Relaxed point defects in HfSn3O8 (P2/m)

Each is one defect in a periodic cell, named by the atoms that it adds and removes. Nearby atoms may have rearranged, and its site needn't be the most stable one. Unless it was free, the lattice is the bulk crystal's, which may come from another functional.

One O vacancy (Hf6O47Sn18, charge +1, atomic moments summing to 0.7 μB), loosely relaxed in r2SCAN:
71
Lattice="-0.0073 0 9.5717 0 9.6052 0 -9.5725 0 4.7431" pbc="T T T"
Hf -0.001 6.401 0.003
O -0.911 1.599 0.926
O -0.912 4.783 0.933
O -0.911 8.02 0.933
Sn -2.381 1.598 2.358
Sn -2.388 4.803 2.361
Sn -2.388 8.001 2.361
O -6.252 0.017 3.323
O -1.491 0 3.33
O -6.253 3.18 3.321
O -1.492 3.196 3.33
O -6.228 6.401 3.287
O -1.455 6.401 3.293
O -3.84 4.813 3.835
O -3.84 7.988 3.835
O -3.867 1.597 3.859
Sn -4.754 3.231 4.726
Sn -4.754 9.569 4.727
Hf -0.049 3.215 4.828
Sn -4.792 6.4 4.764
Hf -0.049 9.588 4.828
O -0.962 1.599 5.737
O -5.72 4.798 5.675
O -0.956 4.825 5.716
O -5.723 8.003 5.673
O -0.956 7.979 5.717
O -8.05 0.028 6.18
O -8.052 3.17 6.182
O -8.099 6.401 6.22
O -3.361 6.403 6.243
O -3.376 0.012 6.252
O -3.377 3.185 6.253
Sn -7.164 4.797 7.148
Sn -7.165 8.005 7.147
Sn -7.264 1.597 7.242
Sn -2.417 1.598 7.187
Sn -2.425 4.81 7.173
Sn -2.425 7.995 7.173
O -6.204 0.025 8.034
O -6.201 3.17 8.031
O -1.482 3.209 8.095
O -6.245 6.401 8.086
O -1.494 6.402 8.12
O -1.482 9.594 8.095
O -8.689 1.599 8.643
O -8.643 4.768 8.597
O -3.87 4.799 8.635
O -8.645 8.033 8.596
O -3.87 8.004 8.635
O -3.841 1.599 8.659
Hf -9.56 6.402 9.507
Sn -4.786 3.199 9.556
Sn -4.8 6.4 9.559
Sn -4.786 9.604 9.557
O -5.747 1.599 10.453
O -5.736 4.789 10.47
O -5.734 8.013 10.472
O -3.355 0.001 11.039
O -8.116 3.206 11.006
O -3.354 3.196 11.038
O -8.103 6.402 10.991
O -3.333 6.401 11.007
O -8.116 9.596 11.005
Sn -7.189 1.598 11.918
Sn -7.18 4.803 11.939
Sn -7.179 8 11.94
O -8.661 1.598 13.358
O -8.643 4.808 13.386
O -8.643 7.993 13.386
Hf -9.572 3.199 14.288
Hf -9.572 9.603 14.287

One Hf vacancy (Hf5O48Sn18, charge -4), loosely relaxed in r2SCAN:
71
Lattice="-0.0073 0 9.5717 0 9.6052 0 -9.5725 0 4.7431" pbc="T T T"
Hf 0.001 3.079 0.001
O -0.927 4.804 0.928
O -1.011 1.797 1.024
O -1.01 7.808 1.023
Sn -2.363 4.802 2.341
Sn -2.392 1.6 2.369
Sn -2.391 8.004 2.368
O -6.146 3.23 3.238
O -6.145 6.375 3.238
O -6.183 0 3.257
O -1.507 0 3.371
O -1.525 3.227 3.397
O -1.525 6.378 3.397
O -3.839 1.597 3.836
O -3.838 8.007 3.835
O -3.798 4.802 3.874
Sn -4.753 3.206 4.743
Sn -4.753 6.399 4.743
Hf -9.57 6.527 4.742
Sn -4.797 0 4.753
Hf -0.003 0 4.786
Hf -0.003 3.201 4.786
Hf -0.003 6.404 4.786
O -5.698 1.628 5.667
O -0.925 1.611 5.71
O -5.688 4.803 5.691
O -0.911 4.803 5.746
O -5.697 7.978 5.667
O -0.925 7.995 5.71
O -8.029 0 6.244
O -3.38 0 6.206
O -8.071 3.22 6.223
O -3.331 3.188 6.239
O -8.07 6.386 6.222
O -3.33 6.417 6.239
Sn -7.203 1.574 7.105
Sn -7.169 4.803 7.142
Sn -7.202 8.032 7.105
Sn -2.376 1.574 7.209
Sn -2.409 4.802 7.173
Sn -2.376 8.032 7.21
O -6.199 0 8.109
O -1.549 0 8.07
O -6.247 3.188 8.076
O -1.507 3.219 8.093
O -6.247 6.418 8.076
O -1.508 6.386 8.093
O -8.653 1.61 8.605
O -3.881 1.627 8.648
O -8.667 4.802 8.57
O -3.89 4.802 8.624
O -8.653 7.995 8.606
O -3.881 7.977 8.648
Sn -4.781 0 9.562
Sn -4.825 3.206 9.572
Sn -4.825 6.399 9.571
O -5.781 4.803 10.441
O -5.74 1.597 10.48
O -5.74 8.008 10.48
O -8.071 0 10.944
O -8.053 3.227 10.919
O -8.053 6.378 10.918
O -3.395 -0.001 11.058
O -3.433 3.23 11.077
O -3.432 6.375 11.076
Sn -7.187 1.601 11.947
Sn -7.186 8.004 11.947
Sn -7.216 4.803 11.975
O -8.566 1.796 13.294
O -8.566 7.809 13.292
O -8.651 4.801 13.387

One Hf vacancy (Hf5O48Sn18, charge -3, atomic moments summing to 0.8 μB), loosely relaxed in r2SCAN:
71
Lattice="-0.0073 0 9.5717 0 9.6052 0 -9.5725 0 4.7431" pbc="T T T"
Hf 0.001 6.503 0
O -0.929 4.803 0.929
O -1.01 1.793 1.019
O -1.013 7.807 1.021
Sn -2.37 4.802 2.345
Sn -2.407 1.597 2.378
Sn -2.408 8.006 2.379
O -6.158 3.223 3.246
O -6.156 6.382 3.245
O -6.188 0 3.264
O -1.507 -0.001 3.363
O -1.518 3.219 3.381
O -1.519 6.386 3.384
O -3.845 1.597 3.845
O -3.846 8.009 3.845
O -3.806 4.802 3.87
Hf -9.572 3.104 4.744
Sn -4.794 0.001 4.763
Hf -0.003 0 4.786
Sn -4.762 3.207 4.751
Hf -0.003 3.202 4.785
Sn -4.761 6.399 4.75
O -5.708 1.62 5.671
O -0.922 1.606 5.717
O -5.696 4.803 5.691
O -0.916 4.802 5.737
O -5.708 7.987 5.671
O -0.923 8.001 5.718
O -8.06 0.001 6.231
O -3.367 -0.001 6.217
O -8.077 3.219 6.224
O -3.332 3.188 6.239
O -8.076 6.388 6.223
O -3.333 6.416 6.237
Sn -7.2 1.582 7.112
Sn -7.169 4.803 7.146
Sn -7.199 8.025 7.112
Sn -2.379 1.581 7.203
Sn -2.409 4.803 7.17
Sn -2.378 8.024 7.203
O -6.211 0.001 8.098
O -1.518 0 8.085
O -6.245 3.189 8.078
O -1.502 3.218 8.092
O -6.246 6.417 8.077
O -1.501 6.387 8.091
O -8.655 1.605 8.598
O -3.87 1.619 8.645
O -8.662 4.803 8.579
O -3.882 4.803 8.624
O -8.656 8 8.598
O -3.87 7.986 8.644
Hf -9.575 6.404 9.53
Sn -4.783 -0.001 9.553
Sn -4.817 3.207 9.564
Sn -4.817 6.399 9.564
O -5.772 4.803 10.445
O -5.732 1.597 10.471
O -5.733 8.008 10.47
O -8.06 3.218 10.933
O -8.059 6.385 10.932
O -8.071 0.001 10.952
O -3.389 -0.001 11.052
O -3.421 3.222 11.07
O -3.421 6.381 11.07
Sn -7.17 1.598 11.937
Sn -7.171 8.007 11.937
Sn -7.208 4.803 11.97
O -8.567 1.794 13.297
O -8.566 7.808 13.294
O -8.649 4.802 13.385

One Sn vacancy (Hf6O48Sn17, charge -4), loosely relaxed in r2SCAN:
71
Lattice="-0.0073 0 9.5717 0 9.6052 0 -9.5725 0 4.7431" pbc="T T T"
O -0.952 1.603 0.914
O -1.004 4.84 0.879
O -1.004 7.97 0.878
Sn -2.412 1.601 2.343
Sn -2.428 4.799 2.356
Sn -2.428 8.009 2.355
O -6.248 3.222 3.29
O -1.479 3.218 3.277
O -6.262 6.405 3.324
O -1.503 6.404 3.31
O -6.247 9.588 3.289
O -1.478 9.589 3.277
O -3.813 1.602 3.807
O -3.86 4.784 3.841
O -3.86 8.023 3.841
Hf -9.511 0.003 4.798
Sn -4.822 0.032 4.813
Hf -9.51 3.202 4.798
Sn -4.822 3.172 4.814
Hf -9.53 6.405 4.781
Sn -4.773 6.404 4.766
Hf -0.036 6.405 4.795
O -5.7 1.602 5.622
O -0.96 1.603 5.724
O -5.691 4.827 5.684
O -0.946 4.798 5.712
O -5.692 7.982 5.682
O -0.946 8.012 5.712
O -8.194 3.451 6.128
O -8.196 9.36 6.13
O -8.083 6.406 6.221
O -3.318 6.404 6.234
O -3.329 9.592 6.25
O -3.328 3.216 6.25
Sn -2.39 1.601 7.179
Sn -7.152 4.749 7.176
Sn -2.369 4.799 7.181
Sn -2.369 8.009 7.181
Sn -7.15 8.064 7.176
O -1.472 3.204 8.105
O -6.232 6.406 8.092
O -1.442 6.404 8.083
O -1.472 9.603 8.105
O -6.209 3.337 8.163
O -6.203 9.476 8.157
O -8.745 1.602 8.625
O -8.671 4.841 8.616
O -8.669 7.969 8.616
O -3.812 1.601 8.665
O -3.79 4.833 8.675
O -3.789 7.973 8.675
Hf -9.521 0.047 9.452
Sn -4.821 -0.001 9.514
Hf -9.52 3.158 9.452
Sn -4.821 3.203 9.514
Sn -4.799 6.403 9.543
O -5.679 1.602 10.533
O -5.676 4.831 10.546
O -5.678 7.978 10.545
O -8.09 0.002 10.982
O -8.09 3.202 10.983
O -3.358 3.206 10.995
O -8.089 6.405 10.972
O -3.358 9.601 10.995
O -3.384 6.404 11.054
Sn -7.164 1.601 11.941
Sn -7.183 4.807 11.932
Sn -7.183 8.004 11.932
O -8.696 4.83 13.308
O -8.695 7.98 13.309
O -8.651 1.602 13.356

One Sn vacancy (Hf6O48Sn17, charge -3, atomic moments summing to 0.8 μB), loosely relaxed in r2SCAN:
71
Lattice="-0.0073 0 9.5717 0 9.6052 0 -9.5725 0 4.7431" pbc="T T T"
O -0.954 1.602 0.915
O -0.998 4.834 0.883
O -1.001 7.975 0.881
Sn -2.405 1.6 2.356
Sn -2.418 4.802 2.357
Sn -2.42 8.006 2.356
O -6.243 3.208 3.302
O -1.485 3.215 3.289
O -6.25 6.404 3.317
O -1.493 6.405 3.308
O -6.242 9.603 3.304
O -1.486 9.591 3.29
O -3.832 1.602 3.827
O -3.856 4.793 3.838
O -3.857 8.017 3.839
Hf -9.518 0.002 4.796
Sn -4.803 0.014 4.803
Hf -9.516 3.2 4.797
Sn -4.802 3.193 4.801
Hf -9.545 6.405 4.768
Sn -4.771 6.405 4.768
Hf -0.03 6.405 4.799
O -5.728 1.605 5.651
O -0.955 1.602 5.726
O -5.69 4.821 5.689
O -0.944 4.799 5.71
O -5.691 7.989 5.687
O -0.945 8.01 5.711
O -8.181 3.431 6.129
O -8.185 9.377 6.129
O -8.088 6.408 6.208
O -3.323 6.404 6.235
O -3.34 3.205 6.253
O -3.34 9.603 6.252
Sn -2.376 1.601 7.181
Sn -7.169 4.767 7.157
Sn -2.37 4.798 7.175
Sn -2.372 8.01 7.175
Sn -7.166 8.051 7.161
O -1.477 3.207 8.107
O -6.233 6.405 8.083
O -1.454 6.404 8.085
O -6.2 9.501 8.138
O -1.477 9.6 8.107
O -6.211 3.318 8.154
O -8.733 1.601 8.631
O -8.653 4.834 8.617
O -8.653 7.975 8.618
O -3.825 1.601 8.651
O -3.803 4.825 8.665
O -3.804 7.982 8.665
Hf -9.522 0.047 9.456
Sn -4.801 0.001 9.528
Hf -9.52 3.156 9.455
Sn -4.794 3.2 9.531
Sn -4.798 6.403 9.538
O -5.684 1.602 10.52
O -5.697 4.815 10.519
O -5.692 7.99 10.525
O -8.083 -0.001 10.984
O -3.36 0 11.009
O -8.084 3.204 10.985
O -3.358 3.202 11.012
O -8.084 6.405 10.975
O -3.388 6.403 11.051
Sn -7.173 1.601 11.932
Sn -7.186 4.805 11.938
Sn -7.183 8.005 11.938
O -8.693 4.826 13.313
O -8.691 7.982 13.313
O -8.654 1.601 13.355

One interstitial Hf atom (Hf7O48Sn18, charge +4), loosely relaxed in r2SCAN:
73
Lattice="-0.0073 0 9.5717 0 9.6052 0 -9.5725 0 4.7431" pbc="T T T"
Hf -0.009 3.231 0.034
Hf -0.008 6.393 0.032
O -0.759 1.388 1.028
O -0.874 4.813 0.994
O -0.759 8.236 1.026
Sn -2.576 1.667 2.365
Sn -2.371 4.813 2.397
Sn -2.58 7.959 2.368
O -1.48 3.154 3.279
O -6.24 3.262 3.315
O -6.241 6.365 3.317
O -1.481 6.474 3.279
O -6.288 0.01 3.361
O -1.666 0.009 3.492
O -3.955 1.632 3.801
O -3.837 4.814 3.818
O -3.959 7.995 3.802
Sn -4.786 0.012 4.763
Sn -4.787 3.254 4.763
Sn -4.789 6.373 4.765
Hf -0.178 0.011 5.312
O -5.617 1.632 5.726
O -5.74 4.813 5.71
O -0.898 4.813 5.701
O -5.617 7.997 5.727
O -0.972 1.74 5.788
O -0.973 7.885 5.787
O -7.913 0.01 6.038
O -3.284 0.01 6.167
O -3.337 3.262 6.215
O -3.337 6.363 6.215
O -8.094 3.153 6.251
O -8.096 6.475 6.251
Hf -9.572 0.007 7.143
Sn -7.205 4.815 7.133
Sn -6.995 1.667 7.161
Sn -2.514 1.668 7.155
Sn -2.373 4.813 7.191
Sn -6.994 7.957 7.164
Sn -2.515 7.956 7.155
O -1.409 0.009 7.883
O -6.283 0.011 8.117
O -6.308 3.247 8.175
O -1.526 3.183 8.189
O -6.305 6.378 8.174
O -1.527 6.442 8.189
O -8.819 1.39 8.508
O -8.702 4.813 8.537
O -8.816 8.234 8.507
O -3.915 1.601 8.607
O -3.893 4.812 8.586
O -3.914 8.025 8.608
Hf -9.567 3.23 9.497
Hf -9.568 6.395 9.497
Sn -4.793 0.011 9.551
Sn -4.792 3.242 9.551
Sn -4.791 6.383 9.551
O -5.669 1.602 10.494
O -5.691 4.813 10.516
O -5.671 8.024 10.492
O -8.057 3.184 10.915
O -3.276 3.246 10.926
O -8.059 6.442 10.915
O -3.276 6.38 10.926
O -3.302 0.01 10.984
O -8.172 0.011 11.214
Sn -7.07 1.668 11.947
Sn -7.211 4.814 11.91
Sn -7.07 7.957 11.946
O -8.611 1.738 13.316
O -8.613 7.887 13.315
O -8.685 4.811 13.401
Hf -9.409 0.011 13.794

One interstitial Sn atom (Hf6O48Sn19, charge +4), loosely relaxed in r2SCAN:
73
Lattice="-0.0073 0 9.5717 0 9.6052 0 -9.5725 0 4.7431" pbc="T T T"
Hf -0.004 3.232 0.036
Hf 0 6.394 0.032
O -0.791 1.392 1.031
O -0.875 4.815 0.991
O -0.793 8.237 1.03
Sn -0.001 0.008 2.393
Sn -2.577 1.67 2.355
Sn -2.371 4.813 2.399
Sn -2.581 7.959 2.356
O -1.477 3.153 3.28
O -6.242 3.262 3.315
O -6.242 6.366 3.316
O -1.48 6.477 3.28
O -6.288 0.012 3.364
O -1.653 0.014 3.469
O -3.945 1.631 3.809
O -3.835 4.815 3.822
O -3.946 7.999 3.809
Sn -4.788 0.014 4.765
Sn -4.788 3.253 4.765
Sn -4.788 6.377 4.765
Hf -0.145 0.011 5.289
O -5.632 1.632 5.722
O -5.741 4.815 5.709
O -0.901 4.814 5.701
O -5.631 7.999 5.722
O -0.963 1.727 5.782
O -0.964 7.902 5.782
O -7.923 0.013 6.06
O -3.287 0.012 6.167
O -3.333 3.262 6.213
O -3.334 6.367 6.214
O -8.097 3.154 6.25
O -8.098 6.477 6.251
Sn -7.205 4.815 7.131
Sn -7 1.67 7.175
Sn -2.511 1.67 7.152
Sn -2.376 4.814 7.197
Sn -6.997 7.959 7.175
Sn -2.511 7.959 7.153
O -1.423 0.012 7.894
O -6.262 0.012 8.108
O -1.519 3.184 8.185
O -6.302 3.253 8.171
O -6.301 6.376 8.171
O -1.52 6.445 8.186
O -8.784 1.393 8.499
O -8.701 4.815 8.539
O -8.784 8.236 8.5
O -3.908 1.605 8.611
O -3.89 4.814 8.588
O -3.909 8.023 8.611
Hf -9.573 3.233 9.496
Hf -9.575 6.393 9.497
Sn -4.792 0.013 9.551
Sn -4.792 3.243 9.551
Sn -4.792 6.383 9.551
O -5.676 1.605 10.491
O -5.694 4.814 10.514
O -5.675 8.023 10.49
O -8.063 3.184 10.916
O -3.283 3.253 10.931
O -8.064 6.445 10.917
O -3.282 6.375 10.931
O -3.322 0.012 10.994
O -8.16 0.012 11.208
Sn -7.072 1.668 11.95
Sn -7.208 4.815 11.905
Sn -7.071 7.96 11.95
O -8.62 1.727 13.321
O -8.619 7.899 13.319
O -8.683 4.813 13.401
Hf -9.435 0.009 13.811

One interstitial Sn atom (Hf6O48Sn19, charge +2), loosely relaxed in r2SCAN:
73
Lattice="-0.0073 0 9.5717 0 9.6052 0 -9.5725 0 4.7431" pbc="T T T"
O -0.853 1.557 0.916
O -0.954 4.803 0.904
O -0.853 8.049 0.916
Sn -2.243 1.7 2.325
Sn -2.242 7.905 2.324
Sn -2.438 4.802 2.351
O -1.573 -0.001 3.32
O -6.256 3.152 3.298
O -1.406 3.271 3.277
O -1.404 6.333 3.276
O -6.256 6.452 3.298
Sn -4.51 0 3.498
O -3.744 1.851 3.699
O -3.745 7.753 3.697
O -3.871 4.802 3.841
Hf -9.445 0 4.69
Hf -9.569 3.241 4.747
Hf -9.569 6.363 4.746
Sn -4.811 3.231 4.783
Hf -0.053 3.244 4.825
Sn -4.811 6.373 4.783
Hf -0.051 6.361 4.823
Hf -0.179 0 4.874
O -5.751 4.802 5.725
O -1.007 4.804 5.743
O -0.97 1.644 5.783
O -0.97 7.96 5.782
O -5.867 1.862 5.887
O -5.867 7.741 5.886
Sn -5.128 -0.001 6.025
O -8.033 0.001 6.238
O -3.365 3.159 6.269
O -8.216 3.269 6.296
O -8.214 6.336 6.295
O -3.364 6.447 6.268
O -3.19 0 6.429
Sn -7.181 4.802 7.216
Sn -2.496 4.803 7.166
Sn -2.335 1.643 7.294
Sn -7.375 1.699 7.253
Sn -7.375 7.906 7.252
Sn -2.335 7.963 7.294
O -6.119 -0.001 7.907
O -1.418 0 8.19
O -6.363 3.205 8.232
O -1.506 3.262 8.159
O -1.505 6.343 8.159
O -6.364 6.4 8.233
O -3.968 4.802 8.584
O -8.766 1.559 8.656
O -3.872 1.581 8.671
O -8.669 4.801 8.663
O -8.766 8.047 8.656
O -3.872 8.024 8.671
Sn -4.812 -0.001 9.561
Sn -4.815 3.208 9.575
Sn -4.815 6.396 9.575
O -5.746 1.571 10.484
O -5.745 8.033 10.485
O -5.659 4.802 10.567
O -8.208 0 10.937
O -3.268 3.203 10.92
O -3.268 6.402 10.92
O -8.122 3.265 10.98
O -8.121 6.34 10.98
O -3.504 0.001 11.227
Sn -7.303 1.641 11.841
Sn -7.302 7.963 11.84
Sn -7.134 4.802 11.982
O -6.469 0 12.73
O -8.667 1.647 13.352
O -8.619 4.802 13.403
O -8.667 7.958 13.351

One interstitial Sn atom (Hf6O48Sn19, charge +3, atomic moments summing to 0.8 μB), loosely relaxed in r2SCAN:
73
Lattice="-0.0073 0 9.5717 0 9.6052 0 -9.5725 0 4.7431" pbc="T T T"
O -0.854 1.564 0.919
O -0.963 4.803 0.912
O -0.854 8.041 0.919
Sn -2.215 1.699 2.348
Sn -2.444 4.802 2.349
Sn -2.215 7.905 2.348
O -6.482 0 3.287
O -1.557 0 3.332
O -6.247 3.152 3.303
O -1.425 3.276 3.304
O -1.423 6.329 3.303
O -6.247 6.452 3.303
Sn -4.535 -0.001 3.398
O -3.743 1.771 3.77
O -3.877 4.803 3.836
O -3.743 7.833 3.768
Sn -4.81 3.232 4.781
Hf -0.043 3.25 4.835
Sn -4.811 6.373 4.781
Hf -0.043 6.356 4.835
Hf -0.152 0 4.88
O -5.744 4.802 5.73
O -0.948 1.643 5.791
O -5.88 1.788 5.802
O -1.002 4.803 5.756
O -5.881 7.817 5.801
O -0.948 7.962 5.791
Sn -5.1 0 6.102
O -8.053 0 6.232
O -3.161 0 6.305
O -3.375 3.156 6.262
O -8.198 3.276 6.272
O -8.197 6.329 6.271
O -3.375 6.449 6.262
Sn -7.4 1.699 7.224
Sn -7.171 4.802 7.223
Sn -2.502 4.803 7.167
Sn -7.4 7.906 7.224
Sn -2.332 1.648 7.274
Sn -2.331 7.956 7.274
O -6.142 -0.001 7.916
O -1.461 0 8.183
O -6.344 3.177 8.201
O -1.525 3.26 8.164
O -1.525 6.345 8.164
O -6.344 6.428 8.202
O -3.913 1.566 8.61
O -3.966 4.802 8.595
O -3.913 8.038 8.61
O -8.762 1.563 8.655
O -8.659 4.802 8.659
O -8.762 8.041 8.655
Sn -4.812 0 9.557
Sn -4.815 3.201 9.576
Hf -0.014 3.249 9.567
Sn -4.815 6.404 9.576
Hf -0.014 6.356 9.566
O -5.706 1.551 10.548
O -5.705 8.054 10.549
O -5.664 4.802 10.555
O -8.169 0 10.958
O -3.285 3.178 10.95
O -8.105 3.261 10.978
O -8.104 6.343 10.978
O -3.286 6.427 10.951
O -3.467 0 11.199
Sn -7.307 1.648 11.865
Sn -7.307 7.957 11.866
Sn -7.13 4.802 11.98
O -8.686 1.645 13.35
O -8.686 7.96 13.349
O -8.625 4.802 13.391
Hf -9.478 -0.001 14.261

O in place of one Hf atom (Hf5O49Sn18, charge -2), loosely relaxed in r2SCAN:
72
Lattice="-0.0073 0 9.5717 0 9.6052 0 -9.5725 0 4.7431" pbc="T T T"
Hf -0.105 6.406 0.084
O -0.984 1.737 1.014
O -0.968 4.801 0.953
O -1.051 7.741 1.048
Sn -2.394 1.602 2.351
Sn -2.417 4.809 2.379
Sn -2.433 8.012 2.392
O -6.187 0.033 3.25
O -6.127 3.254 3.2
O -6.225 6.429 3.282
O -1.524 3.234 3.37
O -1.55 6.383 3.414
O -1.522 9.603 3.365
O -3.846 1.603 3.834
O -3.879 8.005 3.844
O -3.835 4.819 3.88
Sn -4.766 3.205 4.736
O -8.75 9.302 4.739
Sn -4.792 0.009 4.752
Sn -4.78 6.402 4.768
Hf -0.037 6.406 4.787
Hf -0.03 9.604 4.789
O -5.757 1.62 5.639
O -0.912 1.625 5.689
O -5.722 4.794 5.676
O -0.913 4.79 5.729
O -5.72 7.986 5.682
O -0.951 8.007 5.684
O -8.008 9.472 6.058
O -3.395 0.015 6.21
O -8.112 3.201 6.236
O -3.346 3.189 6.232
O -8.09 6.362 6.226
O -3.341 6.421 6.249
Sn -7.186 1.612 7.099
Sn -7.179 4.779 7.137
Sn -2.374 1.582 7.195
Sn -2.413 4.806 7.154
Sn -7.157 7.924 7.159
Sn -2.396 8.042 7.19
O -6.289 9.599 8.012
O -1.525 9.604 8.041
O -6.243 3.192 8.067
O -1.527 3.229 8.096
O -6.22 6.363 8.075
O -1.459 6.413 8.069
O -8.652 1.568 8.538
O -3.908 1.626 8.614
O -8.649 4.837 8.588
O -3.862 4.809 8.64
O -8.64 8 8.585
O -3.91 7.993 8.613
Sn -4.786 0.013 9.519
Hf -9.573 3.206 9.497
Hf -0.046 3.076 9.563
Sn -4.826 3.22 9.569
Sn -4.8 6.398 9.566
O -5.776 1.587 10.413
O -5.801 4.834 10.44
O -5.768 8.024 10.41
O -8.048 3.257 10.88
O -3.416 0 11.046
O -8.115 9.599 11.003
O -3.436 3.227 11.067
O -3.46 6.387 11.096
O -8.163 6.477 11.076
Sn -7.176 1.645 11.906
Sn -7.13 8.05 11.928
Sn -7.234 4.818 11.976
O -8.543 1.92 13.25
O -8.661 4.838 13.409
O -8.423 8.056 13.664

O in place of one Hf atom (Hf5O49Sn18, charge -4), loosely relaxed in r2SCAN:
72
Lattice="-0.0073 0 9.5717 0 9.6052 0 -9.5725 0 4.7431" pbc="T T T"
O -0.944 4.782 0.942
O -1.02 1.79 1.034
O -1.104 7.673 1.215
Sn -2.399 1.614 2.386
Sn -2.376 4.818 2.359
Sn -2.502 8.019 2.471
O -6.172 0.018 3.237
O -6.142 3.239 3.22
O -6.095 6.37 3.191
O -1.54 0.012 3.404
O -1.537 3.237 3.409
O -1.585 6.375 3.466
O -3.851 1.603 3.847
O -3.807 4.813 3.892
O -3.907 8.026 3.884
Sn -4.76 3.218 4.732
Hf -9.568 6.443 4.75
Sn -4.845 0.027 4.783
Hf -0.007 0.016 4.784
Hf -0.003 3.217 4.786
Sn -4.784 6.398 4.769
Hf -0.007 6.417 4.784
O -0.926 1.626 5.7
O -5.706 1.664 5.679
O -5.708 4.802 5.693
O -5.732 7.984 5.672
O -0.913 8.011 5.723
O -0.893 4.816 5.758
O -3.407 0.009 6.204
O -8.08 3.23 6.23
O -3.334 3.217 6.224
O -8.07 6.388 6.23
O -3.339 6.433 6.245
O -7.997 0.047 6.266
Sn -7.188 1.604 7.136
Sn -7.219 8.047 7.106
Sn -2.4 1.609 7.17
Sn -7.176 4.814 7.152
Sn -2.402 4.819 7.165
Sn -2.359 8.051 7.211
O -1.587 0.057 8.044
O -6.175 0.01 8.107
O -6.248 3.211 8.088
O -1.503 3.231 8.084
O -6.239 6.432 8.071
O -1.505 6.391 8.092
O -8.656 1.623 8.611
O -3.878 1.666 8.633
O -8.686 4.816 8.557
O -3.873 4.802 8.62
O -8.664 8.01 8.597
O -3.843 7.985 8.646
Sn -4.738 0.029 9.528
Sn -4.796 6.398 9.543
Hf -0.009 3.05 9.57
Sn -4.822 3.219 9.582
O -0.027 8.366 9.55
O -5.776 4.814 10.419
O -5.676 8.028 10.425
O -5.731 1.603 10.466
O -8.05 0.012 10.916
O -8.044 3.237 10.906
O -8.008 6.378 10.857
O -3.402 0.017 11.067
O -3.44 3.239 11.094
O -3.474 6.372 11.109
Sn -7.083 8.019 11.836
Sn -7.182 1.614 11.93
Sn -7.205 4.82 11.956
O -8.404 7.669 13.173
O -8.561 1.789 13.283
O -8.636 4.783 13.375

O in place of one Hf atom (Hf5O49Sn18, charge -1, atomic moments summing to 0.9 μB), loosely relaxed in r2SCAN:
72
Lattice="-0.0073 0 9.5717 0 9.6052 0 -9.5725 0 4.7431" pbc="T T T"
Hf -0.114 6.39 0.091
O -0.994 1.771 1.018
O -0.966 4.793 0.955
O -1.033 7.772 1.031
Sn -2.413 1.596 2.365
Sn -2.427 4.803 2.388
Sn -2.426 8.01 2.383
O -6.18 3.234 3.241
O -6.199 0.02 3.261
O -6.255 6.445 3.304
O -1.515 -0.001 3.351
O -1.529 3.226 3.371
O -1.539 6.381 3.394
O -3.866 1.605 3.835
O -3.881 8.003 3.836
O -3.861 4.816 3.867
Sn -4.783 0.004 4.757
Hf -0.03 0 4.781
Sn -4.775 3.206 4.753
Hf -0.012 3.207 4.758
Sn -4.777 6.407 4.772
Hf -0.034 6.408 4.779
O -8.824 9.342 4.771
O -5.765 1.608 5.648
O -0.909 1.618 5.685
O -5.721 4.801 5.681
O -0.91 4.797 5.72
O -5.73 7.996 5.682
O -0.94 8.008 5.676
O -8.066 9.497 6.028
O -3.382 0.01 6.208
O -8.099 3.202 6.218
O -3.339 3.189 6.23
O -8.09 6.376 6.216
O -3.332 6.421 6.244
Sn -7.16 1.651 7.135
Sn -7.182 4.789 7.132
Sn -2.406 4.805 7.148
Sn -2.37 1.578 7.185
Sn -7.147 7.921 7.163
Sn -2.379 8.041 7.186
O -1.517 0.002 8.045
O -6.302 9.603 7.994
O -6.236 3.218 8.08
O -1.494 3.221 8.081
O -6.222 6.361 8.08
O -1.448 6.408 8.069
O -8.646 1.579 8.538
O -3.905 1.63 8.601
O -8.639 4.825 8.594
O -3.848 4.805 8.64
O -8.637 8.006 8.567
O -3.904 7.99 8.597
Sn -4.765 0.011 9.502
Hf -0.051 3.084 9.572
Sn -4.81 3.223 9.567
Sn -4.787 6.393 9.557
O -5.764 1.585 10.4
O -5.754 8.026 10.39
O -5.791 4.829 10.457
O -8.084 3.23 10.948
O -3.409 0 11.039
O -8.106 9.598 10.998
O -3.432 3.22 11.071
O -3.44 6.386 11.082
O -8.163 6.48 11.079
Sn -7.147 1.624 11.894
Sn -7.11 8.047 11.896
Sn -7.227 4.825 11.977
O -8.546 1.764 13.298
O -8.661 4.813 13.413
O -8.46 8.142 13.68
